Relaxed structures from a DFT study of these cases:
- dicarbonyl(methylcyclopentadienyl)(nitrosyl)molybdenum adsorbed on a full inhibitor layer of acetylacetone (enol) (bound by Hacac + NH2* → C5H7O2* + NH3; 3.4 per nm²) on amorphous Si3N4 with 4.3 NH2 and 4.3 NH per nm²
- the reaction [C5H7O2]* + Mo(MeCp)(CO)2(NO) → [C5H7O2]Mo(MeCp)(CO)(NO)* + CO (Mo(MeCp)(CO)2(NO) = dicarbonyl(methylcyclopentadienyl)(nitrosyl)molybdenum) at a full inhibitor layer of acetylacetone (enol) (bound by Hacac + NH2* → C5H7O2* + NH3; 3.4 per nm²) on amorphous Si3N4 with 4.3 NH2 and 4.3 NH per nm²
- the reaction Mo(MeCp)(CO)2(NO) → Mo(MeCp)(CO)(NO)* + CO (Mo(MeCp)(CO)2(NO) = dicarbonyl(methylcyclopentadienyl)(nitrosyl)molybdenum) at a full inhibitor layer of acetylacetone (enol) (bound by Hacac + NH2* → C5H7O2* + NH3; 3.4 per nm²) on amorphous Si3N4 with 4.3 NH2 and 4.3 NH per nm²
- the reaction N-H* + Mo(MeCp)(CO)2(NO) → N-Mo(CO)2(NO)* + MeCpH (Mo(MeCp)(CO)2(NO) = dicarbonyl(methylcyclopentadienyl)(nitrosyl)molybdenum) at a full inhibitor layer of acetylacetone (enol) (bound by Hacac + NH2* → C5H7O2* + NH3; 3.4 per nm²) on amorphous Si3N4 with 4.3 NH2 and 4.3 NH per nm²
- dicarbonyl(methylcyclopentadienyl)(nitrosyl)molybdenum adsorbed on a full inhibitor layer of acetylacetone (enol) (bound by Hacac + NH2* → C5H7O2* + NH3; 3.4 per nm²), less one molecule per cell, on amorphous Si3N4 with 4.3 NH2 and 4.3 NH per nm²
- the reaction [C5H7O2]* + Mo(MeCp)(CO)2(NO) → [C5H7O2]Mo(MeCp)(CO)(NO)* + CO (Mo(MeCp)(CO)2(NO) = dicarbonyl(methylcyclopentadienyl)(nitrosyl)molybdenum) at a full inhibitor layer of acetylacetone (enol) (bound by Hacac + NH2* → C5H7O2* + NH3; 3.4 per nm²), less one molecule per cell, on amorphous Si3N4 with 4.3 NH2 and 4.3 NH per nm²
- the reaction Mo(MeCp)(CO)2(NO) → Mo(MeCp)(CO)(NO)* + CO (Mo(MeCp)(CO)2(NO) = dicarbonyl(methylcyclopentadienyl)(nitrosyl)molybdenum) at a full inhibitor layer of acetylacetone (enol) (bound by Hacac + NH2* → C5H7O2* + NH3; 3.4 per nm²), less one molecule per cell, on amorphous Si3N4 with 4.3 NH2 and 4.3 NH per nm²
- the reaction N-H* + Mo(MeCp)(CO)2(NO) → N-Mo(CO)2(NO)* + MeCpH (Mo(MeCp)(CO)2(NO) = dicarbonyl(methylcyclopentadienyl)(nitrosyl)molybdenum) at a full inhibitor layer of acetylacetone (enol) (bound by Hacac + NH2* → C5H7O2* + NH3; 3.4 per nm²), less one molecule per cell, on amorphous Si3N4 with 4.3 NH2 and 4.3 NH per nm²

They can include metastable forms and reference structures, such as a clean host or a free molecule. Learned potentials proposed many of the starting structures, and made any amorphous part.

A slab (C27H55MoN43O10Si31), relaxed in r2SCAN+rVV10 with the first 39 atoms held:
167
Lattice="10.7284 0 0 0.5929 10.8538 0 0 0 30" pbc="T T F"
H 2.188 4.547 6
H 5.754 2.33 6.18
H 10.494 4.261 6.169
H 3.997 7.335 6.398
H 6.981 8.052 6.418
H 3.483 2.948 6.589
H 6.258 10.457 6.727
H 5.228 4.859 6.786
Si 1.007 4.577 6.898
H 1.956 8.568 7.009
H 10.335 1.802 7.178
N 3.734 6.919 7.282
Si 5.192 1.868 7.478
N 3.711 2.662 7.536
N 8.811 6.255 7.483
H 2.967 10.382 7.474
N 5.474 0.144 7.553
H 8.732 0.884 7.606
H 11.187 8.916 7.608
N 0.959 6.191 7.706
Si 7.428 7.49 7.714
N 8.138 0.096 7.828
Si 4.791 5.75 7.882
Si 2.231 7.385 7.867
N 10.335 8.554 8.019
N 1.193 3.546 8.275
Si 10.277 6.88 8.401
N 3.258 10.443 8.433
Si 10.619 2.415 8.501
N 6.178 6.616 8.522
Si 6.697 0.455 8.707
N 6.376 2.136 8.839
Si 2.889 3.427 8.774
Si 9.291 9.658 8.783
Si 8.696 4.95 8.914
N 7.897 8.588 8.904
N 9.094 3.269 8.985
N 3.942 4.813 9.137
N 2.371 7.853 9.543
Si 2.266 0.797 9.612
N 0.545 1.133 9.551
Si 3.49 9.263 9.636
Si 7.494 3.026 9.834
N 9.794 5.969 9.784
N 7.276 4.739 9.897
N 3.068 2.274 10.006
N 4.989 8.638 10.017
Si 6.648 8.92 10.045
Si 6.429 6.202 10.217
N 7.116 10.531 10.345
N 9.662 10.512 10.314
Si 3.932 5.099 10.826
N 3.432 10.569 10.803
Si 10.545 0.254 10.892
Si 1.97 7.077 11.111
N 7.05 7.588 11.098
N 5.017 6.292 11.245
N 2.318 5.346 11.335
N 7.773 2.428 11.439
Si 10.029 5.756 11.445
Si 8.443 10.343 11.511
Si 3.666 2.455 11.619
N 4.659 3.794 11.6
Si 4.714 7.955 11.635
N 0.98 9.684 11.638
N 11.111 7.056 11.74
N 10.52 4.108 11.761
N 3.046 7.992 12.143
N 4.753 1.27 12.194
N 10.509 1.364 12.247
Si 9.433 2.767 12.26
Si 1.413 4.232 12.345
Si 4.4 10.7 12.253
Si 10.657 8.567 12.436
N 8.976 8.864 12.371
Si 6.451 1.723 12.518
H 5.091 4.065 12.473
N 8.734 6.032 12.531
Si 7.938 7.517 12.531
N 2.231 2.715 12.6
N 5.302 9.283 12.599
N 7.412 0.389 12.908
Si 2.163 9.349 12.871
Si 1.288 1.376 13.197
H 8.529 5.274 13.179
N 2.957 10.835 13.306
H 5.33 9.079 13.603
O 6.22 2.849 13.729
H 7.723 10.652 13.681
N 9.022 3.253 13.826
H 3.543 6.046 13.847
O 1.135 4.829 13.906
O 7.027 7.595 13.931
N 0.889 8.765 13.888
H 3.752 4.317 14.21
H 8.528 2.602 14.416
H 9.73 3.715 14.396
H 6.153 5.225 14.445
H 9.616 0.165 14.561
C 3.387 5.271 14.603
H 1.023 8.051 14.593
O 0.768 1.632 14.758
C 1.946 5.121 14.922
C 6.313 3.17 15.014
O 4.463 8.164 15.02
H 9.406 8.356 15.043
O 5.637 0.261 15.058
H 9.253 6.603 15.134
C 6.57 4.617 15.248
C 7.401 7.671 15.22
H 3.377 1.378 15.286
H 7.652 4.78 15.27
C 9.164 0.216 15.546
H 3.958 5.529 15.489
C 8.853 7.544 15.521
H 8.885 10.422 15.604
H 8.837 1.248 15.706
C 1.351 1.189 15.886
C 5.914 0.906 16.072
C 2.736 1.667 16.123
C 6.217 2.317 16.071
O 9.968 4.53 16.06
C 5.055 7.99 16.087
H 2.735 2.76 16.182
H 6.172 4.944 16.206
C 1.497 5.25 16.204
C 6.489 7.829 16.214
H 9.034 7.597 16.593
C 10.909 4.951 16.734
C 10.687 10.719 16.652
C 0.688 0.393 16.769
H 2.244 5.548 16.929
H 3.15 1.257 17.043
H 6.357 2.784 17.038
H 6.889 7.803 17.222
H 3.236 8.221 17.195
C 5.941 0.23 17.422
C 4.262 7.901 17.366
H 5.818 10.266 17.435
O 10.21 9.963 17.54
H 7.529 10.654 17.588
H 1.231 0.091 17.658
H 4.251 6.865 17.722
H 5.739 0.927 18.236
C 10.718 5.19 18.208
H 4.712 8.48 18.175
H 10.567 6.262 18.37
H 9.832 4.666 18.56
H 0.868 4.913 18.792
H 10.369 1.696 19.224
C 1.215 8.197 19.477
H 2.221 0.968 19.565
O 2.108 7.459 19.609
N 9.22 8.199 19.581
Mo 10.478 9.475 19.569
O 8.339 7.406 19.706
C 10.217 0.981 20.022
H 7.994 0.968 20.256
C 1.993 0.472 20.51
C 8.959 0.582 20.545
H 3.129 10.38 20.543
C 0.522 0.273 20.677
H 2.385 1.104 21.312
C 9.805 10.439 21.534
C 11.213 10.24 21.616
H 9.06 9.932 22.128
H 1 9.593 22.309

A slab (C23H50MoN44O9Si31), relaxed in r2SCAN+rVV10 with the first 39 atoms held:
158
Lattice="10.7284 0 0 0.5929 10.8538 0 0 0 30" pbc="T T F"
H 2.188 4.547 6
H 5.754 2.33 6.18
H 10.494 4.261 6.169
H 3.997 7.335 6.398
H 6.981 8.052 6.417
H 3.483 2.948 6.589
H 6.258 10.457 6.727
H 5.228 4.859 6.786
Si 1.007 4.577 6.898
H 1.956 8.568 7.009
H 10.335 1.802 7.178
N 3.734 6.919 7.282
Si 5.192 1.868 7.478
N 3.711 2.662 7.536
N 8.811 6.255 7.483
H 2.967 10.382 7.474
N 5.474 0.144 7.553
H 8.732 0.884 7.606
H 11.187 8.916 7.608
N 0.959 6.191 7.706
Si 7.428 7.49 7.714
N 8.138 0.096 7.828
Si 4.791 5.75 7.882
Si 2.231 7.385 7.867
N 10.335 8.554 8.019
N 1.193 3.546 8.275
Si 10.277 6.88 8.401
N 3.258 10.443 8.433
Si 10.619 2.415 8.501
N 6.178 6.616 8.522
Si 6.697 0.455 8.707
N 6.376 2.136 8.839
Si 2.889 3.427 8.774
Si 9.291 9.658 8.783
Si 8.696 4.95 8.914
N 7.897 8.588 8.904
N 9.094 3.269 8.985
N 3.942 4.813 9.137
N 2.371 7.853 9.543
N 0.549 1.139 9.549
Si 2.267 0.796 9.615
Si 3.492 9.26 9.631
Si 7.498 3.024 9.842
N 9.777 5.979 9.791
N 7.276 4.739 9.896
N 3.067 2.271 10.01
N 4.988 8.624 9.999
Si 6.644 8.924 10.039
Si 6.427 6.197 10.217
N 7.108 10.535 10.338
N 9.653 10.543 10.298
Si 3.936 5.087 10.83
N 3.433 10.561 10.805
Si 10.536 0.269 10.881
Si 1.974 7.071 11.101
N 7.036 7.591 11.108
N 5.017 6.283 11.249
N 2.316 5.341 11.314
Si 10.017 5.765 11.448
N 7.79 2.445 11.454
Si 8.439 10.362 11.499
Si 3.657 2.45 11.633
N 4.644 3.786 11.607
Si 4.725 7.948 11.621
N 0.982 9.687 11.594
N 0.389 7.053 11.732
N 10.498 4.12 11.784
N 3.052 7.997 12.13
N 4.735 1.267 12.242
N 10.497 1.362 12.247
Si 9.427 2.767 12.284
Si 1.41 4.239 12.331
N 8.992 8.878 12.309
Si 4.379 10.708 12.262
Si 10.659 8.575 12.399
H 5.132 3.98 12.479
N 8.713 6.04 12.549
Si 7.96 7.548 12.52
Si 6.457 1.75 12.552
N 2.21 2.719 12.607
N 5.261 9.282 12.592
Si 2.152 9.361 12.832
N 7.385 0.367 12.899
Si 1.263 1.379 13.209
N 2.937 10.838 13.311
H 5.831 9.293 13.429
H 8.921 5.636 13.459
H 7.795 10.649 13.718
N 6.217 2.872 13.823
O 1.15 4.916 13.85
H 3.575 6.188 13.773
N 0.884 8.77 13.848
N 9.063 3.115 13.927
H 6.291 5.366 14.047
O 7.189 7.866 13.964
H 7.097 3.25 14.169
H 3.735 4.519 14.333
H 9.66 3.807 14.374
H 9.039 2.29 14.513
H 5.608 2.559 14.569
C 3.352 5.508 14.602
H 0.992 8.058 14.558
O 0.714 1.613 14.757
C 1.884 5.458 14.809
H 10.397 10.524 14.878
C 6.601 5.795 15.003
C 6.531 7.27 14.957
H 7.642 5.504 15.175
O 6.27 10.24 15.21
H 3.361 1.845 15.318
O 9.742 5.569 15.433
H 3.854 5.86 15.497
H 8.968 0.899 15.828
H 5.982 5.391 15.8
C 1.364 1.438 15.929
H 2.463 3.254 15.9
C 1.297 5.958 15.935
C 5.848 7.996 15.885
C 9.966 10.742 15.854
C 5.703 9.434 15.959
C 2.642 2.191 16.07
H 9.16 10.038 16.067
H 7.72 3.614 16.228
C 10.604 5.998 16.212
H 3.742 9.981 16.532
H 6.429 1.253 16.604
H 5.345 7.418 16.649
H 1.962 6.356 16.692
C 0.868 0.658 16.915
C 11.008 10.651 16.93
C 4.735 9.937 16.997
H 3.075 2.066 17.061
C 7.815 2.958 17.077
H 4.404 0.096 17.302
C 7.118 1.73 17.29
C 10.196 6.627 17.514
H 10.393 7.706 17.489
O 4.297 4.928 17.744
H 9.134 6.466 17.692
H 1.457 0.595 17.822
H 4.662 9.283 17.865
O 10.878 9.854 17.858
C 8.68 3.171 18.178
H 9.356 4.004 18.301
N 5.132 4.277 18.27
H 10.787 6.234 18.346
C 7.568 1.172 18.52
H 8.492 9.943 18.68
H 6.785 10.403 18.813
Mo 6.465 3.272 18.965
C 8.52 2.071 19.074
C 7.8 10.691 19.079
H 9.059 1.917 19.997
H 7.89 10.676 20.164
C 5.278 2.346 20.257
C 6.894 4.635 20.34
O 4.609 1.751 20.978
O 7.178 5.442 21.108

A slab (C23H50MoN44O9Si31), relaxed in r2SCAN+rVV10 with the first 39 atoms held:
158
Lattice="10.7284 0 0 0.5929 10.8538 0 0 0 30" pbc="T T F"
H 2.188 4.547 6
H 5.754 2.33 6.18
H 10.494 4.261 6.169
H 3.997 7.335 6.398
H 6.981 8.052 6.418
H 3.483 2.948 6.589
H 6.258 10.457 6.727
H 5.228 4.859 6.786
Si 1.007 4.577 6.898
H 1.956 8.568 7.009
H 10.335 1.802 7.178
N 3.734 6.919 7.282
Si 5.192 1.868 7.478
N 3.711 2.662 7.536
N 8.811 6.255 7.483
H 2.967 10.382 7.474
N 5.474 0.144 7.553
H 8.732 0.884 7.606
H 11.187 8.916 7.608
N 0.959 6.191 7.706
Si 7.428 7.49 7.714
N 8.138 0.096 7.828
Si 4.791 5.75 7.882
Si 2.231 7.385 7.867
N 10.335 8.554 8.019
N 1.193 3.546 8.275
Si 10.277 6.88 8.401
N 3.258 10.443 8.433
Si 10.619 2.415 8.501
N 6.178 6.616 8.522
Si 6.697 0.455 8.707
N 6.376 2.136 8.839
Si 2.889 3.427 8.774
Si 9.291 9.658 8.783
Si 8.696 4.95 8.914
N 7.897 8.588 8.904
N 9.094 3.269 8.985
N 3.942 4.813 9.137
N 2.371 7.853 9.543
Si 2.255 0.796 9.611
N 0.533 1.13 9.554
Si 3.484 9.264 9.633
Si 7.501 3.027 9.841
N 9.796 5.963 9.79
N 7.275 4.739 9.894
N 3.059 2.268 10.005
N 4.985 8.642 10.012
Si 6.644 8.918 10.038
Si 6.426 6.199 10.214
N 7.106 10.531 10.346
N 9.65 10.503 10.322
Si 3.932 5.097 10.824
N 3.419 10.567 10.8
Si 10.53 0.258 10.9
Si 1.962 7.079 11.108
N 7.052 7.586 11.088
N 5.013 6.295 11.237
N 2.313 5.349 11.313
N 7.802 2.456 11.457
Si 10.026 5.763 11.457
Si 8.425 10.335 11.517
Si 3.662 2.448 11.62
N 4.646 3.786 11.581
Si 4.701 7.955 11.621
N 11.102 7.067 11.741
N 0.967 9.691 11.652
N 10.526 4.132 11.827
N 3.036 7.995 12.14
N 4.744 1.267 12.232
Si 4.386 10.699 12.242
N 10.498 1.371 12.254
Si 9.443 2.779 12.298
H 5.151 3.988 12.442
Si 1.441 4.246 12.36
Si 10.643 8.571 12.448
N 8.954 8.861 12.396
Si 6.462 1.772 12.537
N 8.721 6.036 12.539
Si 7.911 7.513 12.533
N 2.224 2.709 12.605
N 5.289 9.279 12.598
N 7.395 0.391 12.902
Si 2.152 9.347 12.882
Si 1.277 1.37 13.203
H 8.555 5.32 13.238
N 2.955 10.832 13.308
H 3.768 6.025 13.619
H 5.217 9.032 13.592
H 7.817 10.665 13.712
N 6.213 2.904 13.795
N 9.057 3.218 13.916
O 1.3 4.9 13.908
O 6.945 7.551 13.911
N 0.874 8.769 13.898
H 7.03 3.388 14.148
H 3.928 4.332 14.11
H 9.772 3.739 14.424
C 3.615 5.325 14.442
H 8.759 2.456 14.512
H 5.569 2.661 14.534
H 1.008 8.066 14.614
H 9.435 0.096 14.809
O 0.726 1.587 14.756
C 2.183 5.277 14.831
O 4.299 8.279 14.987
H 9.334 8.298 14.978
C 7.282 7.772 15.192
H 3.376 1.588 15.257
H 4.241 5.639 15.273
H 9.052 6.589 15.309
C 8.714 7.601 15.549
C 9.173 0.167 15.866
C 1.375 1.214 15.883
C 4.931 8.273 16.046
H 9 1.223 16.093
C 2.703 1.852 16.081
H 2.574 2.938 16.072
O 10.273 4.847 16.095
H 6.84 5.007 16.089
C 1.791 5.592 16.097
C 6.366 8.097 16.149
H 8.86 10.449 16.072
H 8.89 7.795 16.605
C 0.472 5.427 16.668
C 10.885 10.5 16.729
C 0.842 0.35 16.772
H 4.521 3.803 16.768
C 6.723 4.175 16.768
H 2.564 5.972 16.755
H 3.154 1.547 17.022
C 5.507 3.529 17.113
H 6.778 8.196 17.145
H 3.138 8.584 17.183
H 8.825 3.766 17.377
C 4.204 8.445 17.356
C 7.778 3.507 17.463
O 10.71 9.522 17.45
H 1.457 0.088 17.625
H 4.607 9.304 17.902
C 5.81 2.471 18.021
C 11.008 6.012 18.042
H 10.943 7.104 17.961
H 4.368 7.574 17.999
C 7.219 2.454 18.232
H 8.127 0.539 18.497
H 5.103 1.79 18.472
H 10.089 5.64 18.49
H 1.132 5.798 18.69
Mo 6.32 4.554 19.04
C 7.973 1.464 19.059
C 7.29 6.272 19.173
O 7.845 7.281 19.212
H 8.955 1.848 19.335
N 4.769 5.305 19.595
O 3.717 5.749 19.867
H 7.434 1.207 19.97
C 6.901 4.101 20.885
O 7.239 3.776 21.933

A slab (C23H50MoN44O9Si31), relaxed in r2SCAN+rVV10 with the first 39 atoms held:
158
Lattice="10.7284 0 0 0.5929 10.8538 0 0 0 30" pbc="T T F"
H 2.188 4.547 6
H 5.754 2.33 6.18
H 10.494 4.261 6.169
H 3.997 7.335 6.398
H 6.981 8.052 6.417
H 3.483 2.948 6.589
H 6.258 10.457 6.727
H 5.228 4.859 6.786
Si 1.007 4.577 6.898
H 1.956 8.568 7.009
H 10.335 1.802 7.178
N 3.734 6.919 7.282
Si 5.192 1.868 7.478
N 3.711 2.662 7.536
N 8.811 6.255 7.483
H 2.967 10.382 7.474
N 5.474 0.144 7.553
H 8.732 0.884 7.606
H 11.187 8.916 7.608
N 0.959 6.191 7.706
Si 7.428 7.49 7.714
N 8.138 0.096 7.828
Si 4.791 5.75 7.882
Si 2.231 7.385 7.867
N 10.335 8.554 8.019
N 1.193 3.546 8.275
Si 10.277 6.88 8.401
N 3.258 10.443 8.433
Si 10.619 2.415 8.501
N 6.178 6.616 8.522
Si 6.697 0.455 8.707
N 6.376 2.136 8.839
Si 2.889 3.427 8.774
Si 9.291 9.658 8.783
Si 8.696 4.95 8.914
N 7.897 8.588 8.904
N 9.094 3.269 8.985
N 3.942 4.813 9.137
N 2.371 7.853 9.543
N 0.549 1.14 9.55
Si 2.267 0.796 9.615
Si 3.492 9.26 9.631
Si 7.498 3.024 9.843
N 9.777 5.979 9.791
N 7.276 4.739 9.896
N 3.067 2.271 10.011
N 4.987 8.623 9.998
Si 6.644 8.924 10.038
Si 6.426 6.196 10.217
N 7.108 10.535 10.338
N 9.653 10.545 10.297
Si 3.936 5.086 10.83
N 3.434 10.561 10.805
Si 10.536 0.27 10.881
Si 1.974 7.071 11.1
N 7.036 7.591 11.106
N 5.017 6.282 11.249
N 2.315 5.341 11.315
Si 10.018 5.764 11.447
N 7.789 2.447 11.456
Si 8.44 10.362 11.499
Si 3.657 2.45 11.634
N 4.644 3.785 11.608
Si 4.726 7.947 11.62
N 0.982 9.687 11.593
N 0.389 7.052 11.731
N 10.497 4.118 11.783
N 3.053 7.997 12.13
N 4.736 1.267 12.243
N 10.496 1.362 12.249
Si 9.426 2.767 12.287
Si 1.409 4.237 12.33
N 8.992 8.878 12.306
Si 4.38 10.708 12.262
Si 10.659 8.575 12.397
H 5.134 3.981 12.479
N 8.714 6.039 12.547
Si 7.962 7.547 12.517
Si 6.458 1.75 12.555
N 2.21 2.718 12.608
N 5.261 9.282 12.591
Si 2.152 9.362 12.831
N 7.388 0.367 12.899
Si 1.263 1.379 13.211
N 2.937 10.838 13.311
H 5.842 9.295 13.419
H 8.93 5.645 13.46
H 7.798 10.647 13.717
N 6.215 2.867 13.83
O 1.145 4.916 13.848
H 3.569 6.194 13.768
N 0.884 8.772 13.847
N 9.061 3.112 13.932
H 6.276 5.367 14.03
O 7.193 7.862 13.961
H 7.093 3.237 14.191
H 3.727 4.528 14.336
H 9.646 3.818 14.374
H 9.063 2.287 14.519
H 5.587 2.563 14.562
C 3.344 5.518 14.599
H 0.992 8.058 14.556
O 0.715 1.611 14.759
C 1.875 5.469 14.803
C 6.524 7.266 14.946
H 10.412 10.485 14.912
C 6.587 5.791 14.988
H 7.625 5.492 15.158
O 6.292 10.231 15.192
H 3.359 1.873 15.302
O 9.73 5.576 15.426
H 3.843 5.876 15.493
H 9.01 0.907 15.822
H 5.964 5.387 15.783
C 1.37 1.453 15.931
H 2.455 3.277 15.889
C 1.284 5.979 15.923
C 5.831 7.996 15.864
C 5.689 9.434 15.924
C 9.987 10.743 15.881
C 2.643 2.215 16.059
H 9.169 10.061 16.116
C 10.592 6.011 16.201
H 7.656 3.661 16.341
H 3.716 10.018 16.394
H 6.523 1.193 16.48
H 5.31 7.423 16.621
H 1.946 6.391 16.675
C 0.887 0.678 16.927
C 4.681 9.955 16.911
H 3.084 2.092 17.046
C 11.036 10.661 16.952
H 4.354 0.109 17.225
C 7.708 2.976 17.173
C 7.096 1.69 17.253
C 10.185 6.643 17.502
H 10.387 7.721 17.479
H 9.121 6.486 17.677
H 1.484 0.628 17.831
O 4.307 5.201 17.818
H 4.547 9.307 17.777
O 10.919 9.86 17.878
N 5.014 4.365 18.261
H 10.773 6.246 18.332
C 8.432 3.201 18.373
C 7.467 1.102 18.502
H 9.021 4.074 18.61
H 8.555 9.904 18.612
H 6.81 10.211 18.553
Mo 6.139 3.097 18.892
C 7.757 10.569 18.956
C 8.269 2.043 19.192
C 4.637 1.969 19.515
O 3.771 1.275 19.821
H 7.717 10.505 20.043
H 8.705 1.89 20.168
C 6.244 3.982 20.666
O 6.348 4.506 21.682

A slab (C15H43N43O6Si31), relaxed in r2SCAN+rVV10 with the first 39 atoms held:
138
Lattice="10.7284 0 0 0.5929 10.8538 0 0 0 27.5" pbc="T T F"
H 2.188 4.547 6
H 5.754 2.33 6.18
H 10.494 4.261 6.169
H 3.997 7.335 6.398
H 6.981 8.052 6.417
H 3.483 2.948 6.589
H 6.258 10.457 6.727
H 5.228 4.859 6.786
Si 1.007 4.577 6.898
H 1.956 8.568 7.009
H 10.335 1.802 7.178
N 3.734 6.919 7.282
Si 5.192 1.868 7.478
N 3.711 2.662 7.536
N 8.811 6.255 7.483
H 2.967 10.382 7.474
N 5.474 0.144 7.553
H 8.732 0.884 7.605
H 11.187 8.916 7.608
N 0.959 6.191 7.706
Si 7.428 7.49 7.714
N 8.138 0.096 7.828
Si 4.791 5.75 7.882
Si 2.231 7.385 7.867
N 10.335 8.554 8.019
N 1.193 3.546 8.275
Si 10.277 6.88 8.401
N 3.258 10.443 8.433
Si 10.619 2.415 8.501
N 6.178 6.616 8.522
Si 6.697 0.455 8.707
N 6.376 2.136 8.839
Si 2.889 3.427 8.774
Si 9.291 9.658 8.783
Si 8.696 4.95 8.914
N 7.897 8.588 8.904
N 9.094 3.269 8.985
N 3.942 4.813 9.137
N 2.371 7.853 9.543
Si 2.257 0.797 9.61
N 0.536 1.132 9.556
Si 3.485 9.263 9.632
Si 7.501 3.026 9.84
N 9.793 5.966 9.79
N 7.275 4.738 9.894
N 3.065 2.266 10.001
N 4.986 8.641 10.011
Si 6.645 8.918 10.039
Si 6.426 6.198 10.215
N 7.106 10.531 10.346
N 9.652 10.51 10.321
Si 3.932 5.097 10.825
N 3.423 10.567 10.799
Si 10.535 0.257 10.901
Si 1.962 7.077 11.11
N 7.052 7.585 11.088
N 5.014 6.293 11.238
N 2.312 5.347 11.315
N 7.802 2.45 11.454
Si 10.023 5.76 11.456
Si 8.427 10.341 11.516
Si 3.666 2.449 11.617
N 4.651 3.787 11.579
Si 4.701 7.954 11.621
N 0.972 9.683 11.638
N 11.102 7.062 11.743
N 10.518 4.123 11.811
N 3.037 7.993 12.141
N 4.747 1.268 12.234
Si 4.391 10.698 12.241
N 10.508 1.363 12.263
Si 9.445 2.77 12.296
H 5.155 3.993 12.44
Si 1.431 4.24 12.351
Si 10.645 8.572 12.442
N 8.958 8.863 12.387
Si 6.465 1.775 12.544
N 8.718 6.034 12.54
Si 7.915 7.516 12.531
N 2.228 2.711 12.593
N 5.291 9.277 12.598
N 7.4 0.393 12.906
Si 2.153 9.349 12.876
Si 1.289 1.374 13.206
H 8.564 5.331 13.255
N 2.96 10.83 13.303
H 5.221 9.032 13.593
H 7.821 10.663 13.714
N 6.213 2.907 13.804
H 3.704 6.084 13.756
N 9.053 3.183 13.912
O 1.242 4.882 13.896
O 6.957 7.566 13.915
N 0.872 8.781 13.891
H 3.848 4.352 14.09
H 7.025 3.392 14.169
H 9.737 3.73 14.438
H 8.77 2.406 14.496
H 5.517 2.703 14.504
C 3.533 5.311 14.508
H 0.995 8.097 14.628
O 0.809 1.619 14.779
H 9.479 0.104 14.914
C 2.091 5.237 14.859
O 4.325 8.274 14.999
H 9.306 8.455 14.984
H 3.48 1.618 15.119
H 9.147 6.711 15.212
C 7.303 7.776 15.192
H 4.143 5.537 15.38
C 8.749 7.681 15.52
C 1.526 1.219 15.858
C 9.323 0.205 15.991
C 2.87 1.848 15.999
O 10.116 4.81 16.029
H 2.755 2.935 16.055
C 1.65 5.522 16.114
C 4.949 8.208 16.061
H 9.238 1.272 16.212
C 6.384 8.047 16.165
H 9.007 10.537 16.288
C 0.305 5.366 16.633
H 8.936 7.822 16.581
C 1.046 0.323 16.745
C 11.087 10.473 16.738
H 2.398 5.887 16.807
H 3.382 1.493 16.891
H 6.797 8.128 17.163
H 3.14 8.46 17.19
C 4.202 8.3 17.37
O 10.959 9.443 17.394
H 1.709 0.029 17.549
C 10.805 5.935 18.012
H 10.977 7.016 17.999
H 4.35 7.386 17.953
H 4.601 9.118 17.978
H 9.789 5.724 18.338
H 0.789 5.508 18.723
